Relaxed structures from a DFT study of interstitial B at the Σ11 (113)[1-10] symmetric tilt grain boundary in fluorite CoSi2

They can include metastable forms and reference structures, such as a clean host or a free molecule. Learned potentials proposed many of the starting structures, and made any amorphous part.

A periodic cell (BCo60Si120), relaxed in r2SCAN with the first 26 atoms held:
181
Lattice="9.3966 6.233 0 -5.638 6.233 0 0 0 24.167" pbc="T T T"
Si -1.751 3.025 0.036
Si 1.753 2.995 0.038
Si 3.632 9.229 0.038
Si 0.128 9.258 0.036
Si -3.774 4.719 1.103
Si 3.744 4.719 1.103
Si 0.012 4.784 1.135
Si 1.891 11.017 1.135
Si -1.89 6.442 1.382
Si 5.627 6.442 1.382
Si 0.009 0.153 1.489
Si 1.889 6.386 1.489
Si 1.903 6.186 22.574
Si 3.783 12.419 22.574
Si -1.891 6.326 22.694
Si 5.626 6.326 22.694
Co -0.003 2.228 22.853
Co 1.876 8.461 22.853
Si -3.765 4.527 23.04
Si 3.752 4.527 23.04
Si -0.001 4.692 23.037
Si 1.878 10.925 23.037
Co -3.831 6.83 24.094
Co 3.687 6.83 24.094
Co 0.06 6.886 24.142
Co 7.578 6.886 24.142
Co -1.873 4.108 2.029
Co 5.644 4.106 2.029
Co 1.869 4.043 2.052
Co 3.749 10.277 2.052
Si 1.881 1.765 2.288
Si -0.002 8.029 2.284
Si 3.76 7.998 2.288
Si 7.515 8.031 2.285
Si -0.014 3.486 3.286
Si 3.766 3.482 3.269
Si 1.867 9.717 3.282
Si 5.647 9.718 3.27
Co -0.005 1.21 3.482
Co -1.876 7.438 3.452
Co 1.875 7.442 3.481
Co 5.641 7.439 3.45
Si 1.872 5.188 4.044
Si 3.758 11.422 4.044
Si -1.88 5.195 4.051
Si 5.637 5.195 4.05
Si -3.756 6.874 4.721
Si -0.007 6.884 4.741
Si 3.763 6.872 4.719
Si 7.509 6.885 4.742
Co -3.758 4.621 5.244
Co 3.753 4.618 5.241
Co 1.878 10.86 5.249
Co -0.007 4.628 5.256
Si -1.876 8.546 5.546
Si 5.639 8.548 5.543
Si -0.009 2.322 5.552
Si 1.874 8.554 5.551
Si 1.873 4.042 6.419
Si 5.633 4.04 6.417
Si -1.885 4.052 6.44
Si 3.758 10.273 6.416
Co 1.874 1.737 6.727
Co 3.755 7.965 6.726
Co 0 7.981 6.765
Co 7.51 7.988 6.764
Si -3.764 5.727 7.236
Si 0 5.726 7.248
Si 3.74 5.721 7.234
Si 7.528 5.73 7.234
Si -1.888 7.412 7.949
Si -0.006 1.183 7.953
Si 1.885 7.407 7.957
Si 5.629 7.416 7.952
Co -1.886 5.178 8.501
Co 1.867 5.155 8.496
Co 5.633 5.163 8.46
Co 3.765 11.393 8.483
Si 1.874 2.841 8.671
Si -1.898 2.887 8.744
Si -0.003 9.113 8.737
Si 3.765 9.079 8.671
Si 3.819 4.572 9.639
Si 1.819 10.827 9.622
Si -3.687 4.598 9.684
Si -0.08 4.615 9.677
Co -0.005 2.33 10.002
Co -1.902 8.494 10.007
Co 1.92 8.548 10.008
Co 5.61 8.528 10.018
Si -0.023 0.056 10.444
Si 5.646 6.199 10.466
Si 1.86 6.276 10.467
Si -1.876 6.147 10.6
Co 1.86 3.963 10.75
Co 3.764 10.217 10.753
Si 1.864 1.55 10.943
Si 3.772 7.786 11.004
Si 0.012 7.939 10.959
Si 7.502 7.938 10.997
Co 7.61 5.601 11.848
Co 3.646 5.507 11.899
Co -3.842 5.628 12.032
Co 0.075 5.631 12.002
Si 0.11 3.234 12.125
Si 3.657 3.174 12.112
Si 1.981 9.465 12.133
Si 5.482 9.511 12.123
Si 5.639 5.234 12.932
Si 1.837 1.455 13.216
Si 7.448 7.628 13.236
Si 0.04 7.722 13.195
Si 3.864 7.525 13.266
Si -1.861 6.024 13.428
Si 1.897 6.034 13.545
Si 3.704 12.306 13.551
Co -0.034 2.169 14.136
Co -1.895 8.303 14.12
Co 1.956 8.336 14.141
B 5.661 6.695 14.237
Co 5.637 8.584 14.162
Si 3.697 4.318 14.437
Si -0.012 4.464 14.371
Si -3.753 4.581 14.356
Si 1.954 10.566 14.473
Si 1.861 2.716 15.382
Si -1.852 2.821 15.385
Co 5.644 5.054 15.394
Si 0.014 8.948 15.351
Si 3.756 9.014 15.408
Co -1.869 5.081 15.546
Co 1.875 5 15.571
Co 3.756 11.289 15.592
Si 0.001 1.066 16.157
Si -1.881 7.298 16.177
Si 1.887 7.256 16.156
Si 5.643 7.318 16.192
Si -3.749 5.599 16.844
Si 0.003 5.611 16.82
Si 3.762 5.588 16.821
Si 7.51 5.62 16.818
Co 0.009 7.873 17.342
Co 7.51 7.868 17.337
Co 1.88 1.617 17.367
Co 3.771 7.839 17.351
Si -1.881 3.945 17.647
Si 5.637 3.944 17.596
Si 1.881 3.912 17.651
Si 3.765 10.156 17.66
Si -0.005 2.199 18.527
Si -1.872 8.422 18.538
Si 1.891 8.427 18.522
Si 5.642 8.433 18.558
Co 0.003 4.511 18.819
Co 3.774 4.492 18.832
Co 1.867 10.746 18.798
Co -3.757 4.49 18.862
Si 3.753 6.746 19.349
Si 0.011 6.754 19.336
Si 7.524 6.756 19.339
Si -3.768 6.745 19.352
Si 1.882 5.059 20.035
Si 5.646 5.061 20.044
Si 3.747 11.293 20.039
Si -1.869 5.063 20.051
Co -0.003 1.072 20.597
Co -1.876 7.297 20.598
Co 1.882 7.307 20.596
Co 5.641 7.296 20.599
Si -0.009 3.392 20.765
Si 3.767 3.357 20.819
Si 1.872 9.626 20.756
Si 5.644 9.587 20.834
Si 1.951 1.625 21.77
Si -0.077 7.882 21.784
Si 3.83 7.86 21.77
Si 7.439 7.879 21.79
Co 1.852 3.911 22.077
Co -1.854 3.961 22.099
Co 5.663 3.963 22.095
Co 3.728 10.145 22.08

A periodic cell (BCo60Si120), relaxed in r2SCAN with the first 26 atoms held:
181
Lattice="9.3966 6.233 0 -5.638 6.233 0 0 0 24.167" pbc="T T T"
Si -1.751 3.025 0.036
Si 1.753 2.995 0.038
Si 3.632 9.229 0.038
Si 0.128 9.258 0.036
Si -3.774 4.719 1.103
Si 3.744 4.719 1.103
Si 0.012 4.784 1.135
Si 1.891 11.017 1.135
Si -1.89 6.442 1.382
Si 5.627 6.442 1.382
Si 0.009 0.153 1.489
Si 1.889 6.386 1.489
Si 1.903 6.186 22.574
Si 3.783 12.419 22.574
Si -1.891 6.326 22.694
Si 5.626 6.326 22.694
Co -0.003 2.228 22.853
Co 1.876 8.461 22.853
Si -3.765 4.527 23.04
Si 3.752 4.527 23.04
Si -0.001 4.692 23.037
Si 1.878 10.925 23.037
Co -3.831 6.83 24.094
Co 3.687 6.83 24.094
Co 0.06 6.886 24.142
Co 7.578 6.886 24.142
Co -1.872 4.107 2.03
Co 5.644 4.107 2.029
Co 1.87 4.043 2.053
Co 3.749 10.276 2.051
Si 1.883 1.764 2.291
Si 0 8.03 2.286
Si 3.763 7.998 2.29
Si 7.517 8.03 2.287
Si -0.011 3.485 3.287
Si 3.769 3.484 3.272
Si 1.868 9.718 3.285
Si 5.647 9.714 3.268
Co -0.002 1.209 3.484
Co -1.872 7.438 3.452
Co 1.878 7.442 3.484
Co 5.643 7.436 3.453
Si 1.88 5.187 4.047
Si 3.757 11.421 4.043
Si -1.877 5.194 4.053
Si 5.643 5.192 4.053
Si -3.75 6.872 4.722
Si -0.004 6.884 4.745
Si 3.766 6.872 4.722
Si 7.511 6.885 4.745
Co -3.76 4.617 5.24
Co 3.761 4.619 5.247
Co 0.002 4.627 5.257
Co 1.882 10.859 5.253
Si -1.868 8.545 5.548
Si 5.642 8.545 5.548
Si 0 2.32 5.555
Si 1.876 8.555 5.553
Si -1.883 4.049 6.426
Si 1.883 4.038 6.424
Si 5.641 4.042 6.43
Si 3.761 10.276 6.426
Co 1.886 1.734 6.726
Co 3.756 7.965 6.731
Co 0.003 7.981 6.773
Co 7.518 7.99 6.769
Si -3.774 5.726 7.229
Si 0.009 5.723 7.248
Si 3.759 5.719 7.244
Si 7.537 5.732 7.236
Si 0.009 1.186 7.95
Si -1.879 7.418 7.963
Si 1.887 7.408 7.952
Si 5.63 7.417 7.961
Co 1.887 5.13 8.512
Co -1.898 5.178 8.469
Co 5.656 5.176 8.472
Co 3.762 11.403 8.504
Si 1.895 2.842 8.678
Si -1.882 2.894 8.736
Si 0.004 9.121 8.748
Si 3.764 9.083 8.677
Si -0.075 4.604 9.633
Si -3.686 4.592 9.681
Si 3.853 4.59 9.663
Si 1.815 10.844 9.665
Co 0.05 2.34 9.998
Co -1.897 8.531 10.025
Co 5.607 8.523 10.018
Co 1.905 8.56 10.012
Si 1.851 6.309 10.395
Si -0.012 0.057 10.481
Si -1.908 6.168 10.533
Si 5.688 6.178 10.537
Co 3.758 10.227 10.761
Co 1.899 4.084 10.923
Si 7.527 7.945 10.949
Si 1.885 1.56 10.968
Si 3.757 7.775 10.992
Si 0.014 7.916 10.995
Co 3.883 5.535 11.933
Co -0.065 5.6 11.853
Co 7.619 5.68 11.988
Si 0.012 3.219 12.125
Si 3.752 3.173 12.135
Co -3.832 5.571 12.053
Si 5.508 9.448 12.126
Si 2.026 9.535 12.121
Si 1.89 5.189 12.989
Si 1.889 1.434 13.226
Si 0.094 7.58 13.238
Si 7.506 7.75 13.186
Si 3.665 7.565 13.259
Si -1.872 5.977 13.438
Si 5.649 6.028 13.448
Si 3.763 12.316 13.556
Co 0 2.132 14.149
Co -1.834 8.282 14.131
Co 5.587 8.339 14.114
B 1.883 6.712 14.218
Co 1.89 8.6 14.157
Si -0.089 4.349 14.446
Si 3.852 4.325 14.401
Si -3.774 4.434 14.368
Si 1.883 10.822 14.351
Si -1.92 2.721 15.372
Si 1.906 2.716 15.362
Co 1.884 5.057 15.374
Si -0.018 9.007 15.388
Si 3.798 9.031 15.393
Co -1.906 5.013 15.551
Co 5.633 5.055 15.554
Co 3.769 11.289 15.584
Si -0.003 1.061 16.167
Si -1.881 7.255 16.168
Si 1.885 7.319 16.185
Si 5.632 7.286 16.161
Si -3.757 5.6 16.85
Si -0.004 5.595 16.788
Si 3.758 5.601 16.817
Si 7.513 5.604 16.824
Co 0.009 7.841 17.339
Co 3.75 7.852 17.345
Co 1.885 1.636 17.352
Co 7.51 7.851 17.355
Si -1.892 3.918 17.645
Si 1.884 3.944 17.584
Si 5.634 3.925 17.646
Si 3.764 10.16 17.658
Si -0.002 2.192 18.525
Si -1.87 8.417 18.532
Si 1.878 8.437 18.543
Si 5.632 8.423 18.538
Co 0.015 4.508 18.784
Co 3.744 4.492 18.825
Co 1.875 10.738 18.822
Co -3.757 4.491 18.863
Si -3.765 6.749 19.339
Si 0.007 6.748 19.343
Si 3.751 6.748 19.343
Si 7.521 6.747 19.347
Si -1.863 5.058 20.036
Si 1.874 5.059 20.035
Si 5.633 5.058 20.039
Si 3.754 11.295 20.046
Co 0 1.076 20.597
Co -1.874 7.295 20.595
Co 1.879 7.304 20.597
Co 5.638 7.293 20.597
Si -0.004 3.396 20.751
Si 3.76 3.357 20.815
Si 1.871 9.625 20.769
Si 5.643 9.584 20.831
Si 1.953 1.626 21.767
Si -0.08 7.881 21.787
Si 3.83 7.859 21.77
Si 7.436 7.88 21.789
Co 1.849 3.91 22.079
Co -1.852 3.962 22.092
Co 5.66 3.962 22.092
Co 3.729 10.143 22.084

A periodic cell (BCo60Si120), relaxed in r2SCAN with the first 26 atoms held:
181
Lattice="9.3966 6.233 0 -5.638 6.233 0 0 0 24.167" pbc="T T T"
Si -1.751 3.025 0.036
Si 1.753 2.995 0.038
Si 3.632 9.229 0.038
Si 0.128 9.258 0.036
Si -3.774 4.719 1.103
Si 3.744 4.719 1.103
Si 0.012 4.784 1.135
Si 1.891 11.017 1.135
Si -1.89 6.442 1.382
Si 5.627 6.442 1.382
Si 0.009 0.153 1.489
Si 1.889 6.386 1.489
Si 1.903 6.186 22.574
Si 3.783 12.419 22.574
Si -1.891 6.326 22.694
Si 5.626 6.326 22.694
Co -0.003 2.228 22.853
Co 1.876 8.461 22.853
Si -3.765 4.527 23.04
Si 3.752 4.527 23.04
Si -0.001 4.692 23.037
Si 1.878 10.925 23.037
Co -3.831 6.83 24.094
Co 3.687 6.83 24.094
Co 0.06 6.886 24.142
Co 7.578 6.886 24.142
Co -1.873 4.113 2.031
Co 5.644 4.11 2.028
Co 1.868 4.049 2.055
Co 3.751 10.281 2.057
Si 1.883 1.77 2.285
Si -0.002 8.035 2.28
Si 3.761 8.002 2.284
Si 7.519 8.036 2.285
Si -0.013 3.501 3.296
Si 3.768 3.497 3.267
Si 1.865 9.729 3.285
Si 5.65 9.734 3.282
Co -1.874 7.449 3.448
Co 5.643 7.45 3.447
Co 0.003 1.219 3.479
Co 1.872 7.452 3.478
Si 1.868 5.2 4.045
Si 5.641 5.211 4.043
Si 3.768 11.432 4.049
Si -1.877 5.207 4.05
Si -3.751 6.888 4.716
Si -0.007 6.904 4.742
Si 3.762 6.887 4.706
Si 7.515 6.904 4.739
Co 3.758 4.639 5.239
Co 1.88 10.881 5.247
Co -3.743 4.639 5.269
Co -0.015 4.648 5.275
Si 0.008 2.334 5.548
Si -1.875 8.575 5.52
Si 1.866 8.574 5.545
Si 5.646 8.561 5.537
Si 1.88 4.064 6.412
Si 5.638 4.084 6.424
Si 3.754 10.285 6.414
Si -1.878 4.089 6.481
Co 1.892 1.743 6.731
Co 3.753 7.985 6.705
Co -0.014 8.016 6.768
Co 7.528 8.022 6.758
Si 3.754 5.747 7.232
Si -0.002 5.762 7.245
Si 7.533 5.753 7.233
Si -3.763 5.735 7.257
Si 0.012 1.163 7.93
Si 1.878 7.442 7.931
Si 5.63 7.437 7.909
Si -1.881 7.468 7.911
Co 1.866 5.205 8.483
Co 5.655 5.227 8.488
Co 3.752 11.377 8.493
Si 1.865 2.911 8.646
Si -1.862 2.855 8.743
Co -1.875 5.218 8.661
Si 3.742 9.059 8.671
Si 0.024 9.201 8.715
Si -3.751 4.462 9.607
Si -0.001 4.491 9.597
Si 3.825 4.736 9.687
Si 1.806 10.85 9.681
B -1.866 6.847 9.886
Co 0.097 2.248 9.982
Co 3.724 2.502 9.975
Co 5.615 8.439 9.991
Co 1.867 8.553 9.997
Si 0.004 0.003 10.504
Si 1.81 6.291 10.493
Si 5.66 6.137 10.638
Co 1.878 4.053 10.79
Co 3.751 10.204 10.77
Si 1.991 1.391 10.896
Si 3.736 7.767 10.94
Si -0.07 7.867 10.906
Si 7.554 7.907 10.944
Si -1.897 5.334 11.108
Co 7.586 5.631 12.022
Si 0.152 3.203 12.11
Si 3.599 3.269 12.136
Co 3.682 5.623 12.076
Si 5.505 9.385 12.119
Si 1.982 9.474 12.117
Co -3.876 5.476 12.197
Co 0.091 5.566 12.169
Si 1.882 1.438 13.176
Si -0.002 7.745 13.159
Si 3.739 7.702 13.216
Si 7.537 7.752 13.182
Si 5.642 6.025 13.469
Si -1.871 6.062 13.615
Si 1.88 6.101 13.627
Si 3.733 12.322 13.622
Co 0.028 2.175 14.125
Co 5.635 8.337 14.121
Co -1.891 8.381 14.11
Co 1.868 8.433 14.126
Si -3.772 4.409 14.418
Si 0.013 4.449 14.409
Si 3.758 4.45 14.391
Si 1.871 10.708 14.379
Si -1.881 2.736 15.362
Si 1.89 2.744 15.374
Si -0.017 8.981 15.358
Si 3.765 8.974 15.377
Co 5.632 5.028 15.544
Co -1.883 5.004 15.585
Co 1.892 5.022 15.601
Co 3.748 11.245 15.6
Si 0.007 1.038 16.133
Si -1.881 7.266 16.138
Si 1.876 7.281 16.13
Si 5.636 7.267 16.15
Si -3.758 5.572 16.845
Si -0.002 5.587 16.823
Si 3.77 5.579 16.846
Si 7.504 5.586 16.82
Co 1.882 1.597 17.346
Co -0.003 7.841 17.334
Co 3.758 7.835 17.348
Co 7.521 7.836 17.338
Si 5.631 3.913 17.637
Si -1.885 3.902 17.657
Si 1.886 3.9 17.654
Si 3.76 10.134 17.657
Si 0.002 2.181 18.518
Si -1.877 8.409 18.529
Si 1.876 8.416 18.518
Si 5.641 8.409 18.529
Co 0.002 4.49 18.823
Co 1.874 10.724 18.821
Co -3.76 4.472 18.864
Co 3.763 4.473 18.861
Si -3.766 6.73 19.341
Si 0.006 6.736 19.334
Si 3.75 6.732 19.341
Si 7.526 6.736 19.337
Si -1.872 5.048 20.045
Si 1.877 5.048 20.041
Si 5.643 5.049 20.047
Si 3.751 11.281 20.042
Co 0 1.065 20.594
Co -1.876 7.286 20.592
Co 1.878 7.298 20.593
Co 5.641 7.285 20.591
Si 3.765 3.341 20.831
Si -0.006 3.379 20.767
Si 1.871 9.613 20.766
Si 5.643 9.573 20.833
Si 1.951 1.622 21.766
Si -0.079 7.876 21.784
Si 3.83 7.854 21.766
Si 7.438 7.875 21.785
Co 1.85 3.907 22.084
Co -1.855 3.958 22.099
Co 5.663 3.957 22.1
Co 3.729 10.139 22.085

A periodic cell (BCo60Si120), relaxed in r2SCAN with the first 26 atoms held:
181
Lattice="9.3966 6.233 0 -5.638 6.233 0 0 0 24.167" pbc="T T T"
Si -1.751 3.025 0.036
Si 1.753 2.995 0.038
Si 3.632 9.229 0.038
Si 0.128 9.258 0.036
Si -3.774 4.719 1.103
Si 3.744 4.719 1.103
Si 0.012 4.784 1.135
Si 1.891 11.017 1.135
Si -1.89 6.442 1.382
Si 5.627 6.442 1.382
Si 0.009 0.153 1.489
Si 1.889 6.386 1.489
Si 1.903 6.186 22.574
Si 3.783 12.419 22.574
Si -1.891 6.326 22.694
Si 5.626 6.326 22.694
Co -0.003 2.228 22.853
Co 1.876 8.461 22.853
Si -3.765 4.527 23.04
Si 3.752 4.527 23.04
Si -0.001 4.692 23.037
Si 1.878 10.925 23.037
Co -3.831 6.83 24.094
Co 3.687 6.83 24.094
Co 0.06 6.886 24.142
Co 7.578 6.886 24.142
Co -1.873 4.109 2.032
Co 5.645 4.108 2.033
Co 1.87 4.044 2.054
Co 3.749 10.277 2.054
Si 1.882 1.765 2.29
Si -0.001 8.03 2.288
Si 3.762 7.998 2.291
Si 7.516 8.031 2.286
Si -0.012 3.486 3.289
Si 3.768 3.484 3.274
Si 1.869 9.722 3.294
Si 5.646 9.719 3.278
Co -0.004 1.208 3.483
Co -1.875 7.436 3.454
Co 1.876 7.442 3.484
Co 5.644 7.436 3.453
Si -1.882 5.191 4.059
Si 1.877 5.186 4.05
Si 5.643 5.191 4.061
Si 3.757 11.418 4.051
Si -3.754 6.87 4.72
Si -0.007 6.883 4.744
Si 3.766 6.87 4.722
Si 7.511 6.883 4.743
Co -3.763 4.619 5.262
Co -0.004 4.625 5.262
Co 3.759 4.617 5.253
Co 1.884 10.861 5.272
Si -0.007 2.319 5.554
Si -1.878 8.543 5.55
Si 5.644 8.542 5.551
Si 1.876 8.552 5.556
Si -1.883 4.045 6.441
Si 1.878 4.038 6.428
Si 5.636 4.049 6.441
Si 3.759 10.273 6.45
Co 1.871 1.724 6.729
Co 3.758 7.964 6.726
Co 0 7.983 6.768
Co 7.519 7.976 6.77
Si 3.751 5.722 7.248
Si -3.773 5.716 7.259
Si 0.007 5.725 7.252
Si 7.533 5.723 7.264
Si -1.889 7.405 7.947
Si 0.003 1.166 7.964
Si 1.886 7.408 7.954
Si 5.631 7.412 7.958
Co -1.884 5.169 8.505
Co 1.88 5.159 8.51
Co 5.64 5.177 8.504
Co 3.76 11.37 8.575
Si 1.882 2.841 8.672
Si -1.888 2.884 8.733
Si -0.001 9.12 8.735
Si 3.76 9.065 8.686
Si -3.69 4.587 9.684
Si -0.072 4.604 9.671
Si 3.837 4.574 9.678
Si 1.816 10.83 9.665
Co 0.019 2.321 10
Co -1.9 8.5 9.993
Co 5.591 8.528 10.009
Co 1.919 8.561 10.004
Si -0.018 0.059 10.513
Si 1.857 6.27 10.485
Si -1.869 6.152 10.587
Si 5.647 6.161 10.571
Co 1.873 3.981 10.767
Si 1.885 1.559 10.949
Si 0.001 7.915 10.937
Si 7.512 7.946 10.943
Co 3.759 10.223 10.915
Si 3.759 7.703 10.986
Co 3.698 5.484 11.971
Co 0.066 5.648 11.992
Co 7.529 5.711 11.991
Si 3.66 3.165 12.114
Si 0.099 3.253 12.118
Co -3.749 5.656 12.056
Si 1.79 9.628 12.068
Si 5.729 9.599 12.068
B 3.754 9.026 12.605
Si 1.876 1.493 13.228
Si 0.05 7.769 13.176
Si 7.485 7.802 13.183
Si 3.747 7.259 13.324
Si 5.71 5.972 13.446
Si -1.845 6.048 13.481
Si 1.794 6.003 13.533
Si 3.741 12.349 13.569
Co 2.008 8.491 14.03
Co 5.504 8.453 14.022
Co -0.017 2.191 14.134
Co -1.853 8.346 14.131
Si -0.029 4.445 14.417
Si 3.764 4.387 14.406
Si -3.76 4.513 14.385
Si 1.906 10.728 14.43
Si 0.04 8.988 15.345
Si 1.89 2.745 15.38
Si -1.933 2.765 15.352
Si 3.768 9.022 15.414
Co 5.643 5.042 15.527
Co -1.889 5.038 15.551
Co 1.878 5.033 15.551
Co 3.764 11.297 15.588
Si 0 1.073 16.146
Si 1.898 7.3 16.094
Si 5.622 7.3 16.098
Si -1.879 7.279 16.156
Si -3.752 5.604 16.847
Si -0.002 5.601 16.811
Si 3.767 5.594 16.826
Si 7.507 5.616 16.821
Co 0.024 7.859 17.311
Co 3.762 7.852 17.346
Co 7.493 7.865 17.316
Co 1.883 1.624 17.355
Si -1.886 3.933 17.641
Si 1.884 3.927 17.638
Si 5.633 3.931 17.629
Si 3.764 10.164 17.656
Si -0.013 2.196 18.512
Si -1.86 8.421 18.521
Si 1.885 8.428 18.516
Si 5.635 8.423 18.532
Co 0.002 4.506 18.812
Co 3.761 4.488 18.845
Co 1.875 10.739 18.813
Co -3.756 4.488 18.859
Si -3.766 6.748 19.341
Si 3.751 6.744 19.337
Si 0.012 6.753 19.322
Si 7.519 6.753 19.325
Si -1.87 5.06 20.044
Si 1.876 5.059 20.037
Si 5.644 5.06 20.041
Si 3.751 11.293 20.043
Co -0.006 1.074 20.589
Co -1.872 7.295 20.587
Co 1.879 7.306 20.592
Co 5.64 7.293 20.593
Si -0.007 3.389 20.76
Si 3.765 3.352 20.822
Si 1.872 9.622 20.761
Si 5.643 9.583 20.829
Si 1.951 1.626 21.759
Si -0.078 7.88 21.783
Si 3.83 7.858 21.766
Si 7.437 7.88 21.784
Co 1.85 3.91 22.08
Co -1.853 3.961 22.096
Co 5.662 3.962 22.095
Co 3.729 10.143 22.082

A periodic cell (BCo60Si120), relaxed in r2SCAN with the first 26 atoms held:
181
Lattice="9.3966 6.233 0 -5.638 6.233 0 0 0 24.167" pbc="T T T"
Si -1.751 3.025 0.036
Si 1.753 2.995 0.038
Si 3.632 9.229 0.038
Si 0.128 9.258 0.036
Si -3.774 4.719 1.103
Si 3.744 4.719 1.103
Si 0.012 4.784 1.135
Si 1.891 11.017 1.135
Si -1.89 6.442 1.382
Si 5.627 6.442 1.382
Si 0.009 0.153 1.489
Si 1.889 6.386 1.489
Si 1.903 6.186 22.574
Si 3.783 12.419 22.574
Si -1.891 6.326 22.694
Si 5.626 6.326 22.694
Co -0.003 2.228 22.853
Co 1.876 8.461 22.853
Si -3.765 4.527 23.04
Si 3.752 4.527 23.04
Si -0.001 4.692 23.037
Si 1.878 10.925 23.037
Co -3.831 6.83 24.094
Co 3.687 6.83 24.094
Co 0.06 6.886 24.142
Co 7.578 6.886 24.142
Co -1.874 4.109 2.031
Co 5.643 4.109 2.032
Co 1.869 4.045 2.053
Co 3.748 10.278 2.056
Si 1.88 1.766 2.291
Si -0.005 8.032 2.287
Si 3.761 7.999 2.293
Si 7.514 8.031 2.288
Si -0.013 3.488 3.289
Si 3.764 3.487 3.276
Si 1.864 9.721 3.29
Si 5.646 9.719 3.275
Co -0.005 1.211 3.484
Co -1.88 7.44 3.456
Co 1.871 7.444 3.482
Co 5.642 7.439 3.458
Si 1.873 5.188 4.048
Si -1.883 5.196 4.057
Si 5.633 5.195 4.057
Si 3.752 11.424 4.052
Si -3.758 6.878 4.732
Si -0.012 6.886 4.743
Si 3.758 6.874 4.719
Si 7.51 6.888 4.75
Co -3.764 4.623 5.253
Co -0.006 4.627 5.262
Co 3.751 4.621 5.254
Co 1.871 10.864 5.263
Si -0.008 2.321 5.556
Si -1.889 8.547 5.553
Si 5.643 8.548 5.554
Si 1.862 8.556 5.554
Si -1.888 4.049 6.435
Si 1.873 4.049 6.435
Si 5.627 4.051 6.439
Si 3.753 10.28 6.431
Co 1.863 1.74 6.748
Co 3.746 7.969 6.721
Co -0.014 7.985 6.767
Co 7.523 7.986 6.782
Si 0.003 5.732 7.244
Si 3.739 5.727 7.248
Si -3.774 5.724 7.251
Si 7.514 5.727 7.255
Si 5.617 7.405 7.939
Si 0.002 1.194 7.996
Si -1.892 7.411 7.96
Si 1.873 7.416 7.952
Co -1.884 5.16 8.505
Co 1.87 5.162 8.526
Co 5.619 5.169 8.504
Co 3.747 11.401 8.512
Si -1.88 2.874 8.744
Si 1.881 2.856 8.693
Si -0.027 9.119 8.736
Si 3.756 9.078 8.672
Si -0.056 4.602 9.629
Si -3.69 4.562 9.682
Si 3.809 4.583 9.689
Si 1.798 10.841 9.666
Co -1.938 8.523 10.021
Co 5.605 8.477 9.991
Co 1.888 8.567 9.995
Co 0.074 2.339 10.133
Si 9.342 6.244 10.492
Si 1.827 6.315 10.489
Si -1.823 6.147 10.557
Si 5.609 6.118 10.607
Co 1.86 4.061 10.833
Co 3.757 10.212 10.773
Si 1.914 1.318 10.874
Si 3.744 7.781 10.947
Si 7.483 7.89 10.928
Si -0.019 7.98 10.963
Co -0.031 5.721 11.983
Co 7.575 5.669 12.004
B 1.164 2.69 12.104
Si 3.57 3.25 12.141
Si -0.601 3.5 12.082
Co -3.794 5.521 12.059
Co 3.685 5.621 12.071
Si 5.527 9.4 12.114
Si 1.983 9.486 12.123
Si 3.75 7.703 13.223
Si 7.524 7.732 13.199
Si 0.018 7.785 13.189
Si 1.924 1.293 13.264
Si -1.825 6.03 13.499
Si 5.627 6.016 13.472
Si 3.748 12.295 13.54
Si 1.856 6.1 13.569
Co 0.066 2.278 13.974
Co 5.645 8.336 14.126
Co -1.882 8.362 14.125
Co 1.894 8.433 14.141
Si -3.745 4.411 14.38
Si 3.761 4.446 14.379
Si 0.023 4.502 14.435
Si 1.872 10.702 14.393
Si -1.864 2.753 15.346
Si 1.902 2.762 15.364
Si -0.008 8.985 15.372
Si 3.782 8.988 15.376
Co -1.876 5.029 15.549
Co 5.636 5.029 15.546
Co 3.768 11.281 15.545
Co 1.895 5.042 15.578
Si 0.016 1.084 16.059
Si -1.873 7.278 16.148
Si 1.892 7.294 16.142
Si 5.64 7.273 16.151
Si -3.751 5.591 16.826
Si 0.002 5.603 16.825
Si 3.772 5.595 16.839
Si 7.522 5.599 16.804
Co 1.874 1.619 17.327
Co 0.004 7.848 17.344
Co 7.543 7.852 17.308
Co 3.77 7.854 17.352
Si -1.88 3.922 17.638
Si 1.887 3.92 17.642
Si 5.637 3.922 17.639
Si 3.77 10.16 17.631
Si 0.007 2.19 18.514
Si -1.88 8.417 18.524
Si 1.885 8.425 18.519
Si 5.661 8.418 18.52
Co -3.754 4.485 18.847
Co 0.003 4.498 18.816
Co 1.886 10.738 18.807
Co 3.763 4.482 18.853
Si -3.766 6.744 19.327
Si 0.009 6.743 19.34
Si 3.755 6.742 19.339
Si 7.533 6.751 19.321
Si -1.872 5.056 20.042
Si 1.878 5.055 20.04
Si 5.65 5.056 20.039
Si 3.758 11.29 20.034
Co 0.002 1.07 20.591
Co -1.878 7.292 20.589
Co 1.882 7.304 20.594
Co 5.648 7.291 20.585
Si 3.764 3.348 20.826
Si -0.005 3.385 20.762
Si 1.874 9.621 20.759
Si 5.645 9.582 20.823
Si 1.951 1.624 21.764
Si -0.079 7.879 21.782
Si 3.834 7.858 21.762
Si 7.441 7.878 21.782
Co 1.85 3.909 22.082
Co -1.854 3.961 22.096
Co 5.664 3.961 22.094
Co 3.73 10.143 22.08
